Relaxed surfaces of BaIrSb2 (Cmcm)

Miller indices refer to the conventional cell with roughly a = 4.8 Å, b = 18.6 Å, c = 4.8 Å. A slab's termination, or an adsorbate's site, needn't be the most stable one. Unless it was free, the lattice is the bulk crystal's, which may come from another functional.

A (010) slab (4 Ba, 4 Ir and 8 Sb atoms), relaxed in r2SCAN:
16
Lattice="4.8734 0 0 0 4.8486 0 0 0 32.5738" pbc="T T F"
Sb 0 3.636 7.971
Ba 2.437 1.212 8.803
Ir 0 3.636 10.539
Sb 0 1.212 11.632
Sb 2.437 3.636 11.62
Ir 2.437 1.212 12.75
Ba 0 3.636 14.329
Sb 2.437 1.212 15.345
Sb 2.437 3.636 17.228
Ba 0 1.212 18.245
Ir 2.437 3.636 19.824
Sb 0 3.636 20.942
Sb 2.437 1.212 20.953
Ir 0 1.212 22.035
Ba 2.437 3.636 23.771
Sb 0 1.212 24.602

A (001) slab (6 Ba, 6 Ir and 12 Sb atoms), relaxed in r2SCAN:
24
Lattice="4.8734 0 0 2.4367 9.3017 0 0 0 27.9216" pbc="T T F"
Sb 4.874 4.462 7.837
Sb 2.438 0.815 7.854
Ba 2.436 7.179 7.886
Ir 2.438 3.364 8.113
Sb 4.87 8.348 10.211
Ba 4.874 1.909 10.338
Ir 4.873 5.729 10.26
Sb 2.436 4.614 10.371
Sb 4.873 4.667 12.723
Ba 2.436 7.32 12.729
Sb 2.439 0.916 12.781
Ir 2.436 3.52 12.767
Sb 4.871 8.386 15.141
Ba 4.874 1.981 15.192
Sb 2.437 4.635 15.199
Ir 4.874 5.781 15.155
Sb 4.874 4.688 17.551
Ba 2.436 7.393 17.583
Sb 2.44 0.954 17.711
Ir 2.437 3.572 17.662
Ir 4.872 5.937 19.809
Ba 4.875 2.122 20.035
Sb 2.436 4.84 20.084
Sb 4.872 8.487 20.067

A (110) slab (6 Ba, 6 Ir and 12 Sb atoms), relaxed in r2SCAN:
24
Lattice="4.8486 0 0 0 9.6156 0 0 0 28.9346" pbc="T T F"
Ba 1.212 7.522 8.096
Sb 3.636 4.99 8.576
Sb 1.212 1.446 9.057
Ir 1.212 3.995 9.089
Sb 3.636 9.38 10.011
Ir 3.636 6.835 10.631
Sb 1.212 5.742 11.003
Ba 3.636 3.096 11.553
Ba 1.212 8.939 12.61
Sb 3.636 6.351 13.283
Ir 1.212 5.246 13.591
Sb 1.212 2.731 14.261
Sb 3.636 0.974 14.673
Ir 3.636 8.074 15.343
Sb 1.212 6.97 15.651
Ba 3.636 4.382 16.324
Ba 1.212 0.609 17.381
Sb 3.636 7.578 17.931
Ir 1.212 6.485 18.303
Sb 1.212 3.94 18.924
Ir 3.636 9.325 19.845
Sb 3.636 2.259 19.877
Sb 1.212 8.331 20.359
Ba 3.636 5.798 20.839

A (131) slab (8 Ba, 8 Ir and 16 Sb atoms), relaxed in r2SCAN:
32
Lattice="6.8746 0 0 1.6923 10.6351 0 0 0 26.7322" pbc="T T F"
Sb 7.879 9.264 8.613
Ir 6.077 4.746 8.657
Ba 2.473 5.856 8.665
Sb 4.407 2.771 8.849
Sb 0.787 2.729 8.891
Sb 5.808 7.238 8.879
Ba 4.344 10.378 9.016
Ir 6.023 0.883 9.838
Ir 2.598 2.955 10.892
Sb 4.353 7.748 11.479
Ba 6.022 4.383 11.701
Sb 0.868 1.157 11.866
Sb 4.33 1.155 11.864
Ba 7.76 8.604 12.081
Sb 2.607 5.211 12.182
Ir 4.312 9.979 12.808
Ir 6.052 1.293 13.924
Sb 7.757 6.061 14.55
Ba 2.605 2.668 14.651
Sb 2.622 10.115 14.866
Sb 6.034 10.117 14.868
Ba 4.342 6.889 15.031
Sb 6.012 3.524 15.253
Ir 7.767 8.317 15.84
Ir 4.341 10.389 16.894
Ba 6.02 0.894 17.716
Sb 2.703 8.543 17.842
Sb 4.556 4.034 17.853
Sb 5.958 8.501 17.884
Sb 2.485 2.007 18.12
Ba 1.017 5.416 18.067
Ir 4.287 6.526 18.076
